Relaxed surfaces of Rh3Cu2Sb (P-3m1)

Miller indices refer to the conventional cell with roughly a = 4.3 Å, c = 5.3 Å. A slab's termination, or an adsorbate's site, needn't be the most stable one. Unless it was free, the lattice is the bulk crystal's, which may come from another functional.

A (22-41) slab (20 Cu, 30 Rh and 10 Sb atoms), relaxed in r2SCAN with the first 22 atoms held:
60
Lattice="7.4223 0 0 3.7112 10.78 0 0 0 24.668" pbc="T T F"
Rh 8.659 8.185 10.491
Cu 6.185 9.184 10.694
Rh 3.711 9.928 10.845
Cu 8.659 10.672 10.996
Rh 2.474 0.892 11.198
Sb 7.422 1.737 11.37
Rh 4.948 2.582 11.541
Cu 2.474 3.581 11.744
Rh 7.422 4.325 11.895
Cu 4.948 5.069 12.046
Rh 2.474 6.069 12.248
Sb 7.422 6.914 12.42
Rh 4.948 7.759 12.591
Cu 9.896 8.758 12.794
Rh 7.422 9.502 12.945
Cu 4.948 10.247 13.096
Rh 6.185 0.466 13.298
Sb 3.711 1.311 13.47
Rh 1.237 2.156 13.641
Cu 6.185 3.155 13.844
Rh 3.711 3.899 13.995
Cu 8.659 4.644 14.146
Sb 7.356 2.67 7.192
Rh 4.967 3.566 7.57
Cu 2.493 4.533 7.635
Rh 7.41 5.201 7.867
Cu 4.89 6.02 7.869
Sb 7.417 7.803 8.066
Rh 2.488 7.01 8.166
Rh 4.941 8.565 8.509
Cu 9.958 9.611 8.562
Cu 1.216 0.305 8.822
Rh 7.461 10.275 8.843
Rh 6.214 1.301 9.114
Sb 3.681 2.052 9.132
Rh 1.273 2.983 9.409
Cu 6.211 3.974 9.713
Rh 3.75 4.695 9.828
Cu 8.724 5.492 9.971
Rh 6.246 6.495 10.134
Sb 3.731 7.301 10.355
Rh 6.212 5.637 14.374
Sb 3.71 6.523 14.491
Rh 8.621 7.328 14.686
Cu 6.126 8.317 14.9
Rh 3.66 9.132 14.994
Cu 8.619 9.879 15.093
Rh 2.458 0.037 15.401
Rh 4.968 1.682 15.67
Sb 7.52 1.003 15.772
Cu 2.527 2.706 15.965
Rh 7.414 3.574 16.01
Cu 4.896 4.136 16.256
Rh 2.5 5.223 16.326
Rh 4.941 6.706 16.7
Sb 7.475 6.085 16.782
Rh 7.541 8.658 16.947
Cu 9.998 7.739 16.981
Cu 4.953 9.201 17.142
Rh 9.853 10.175 17.178
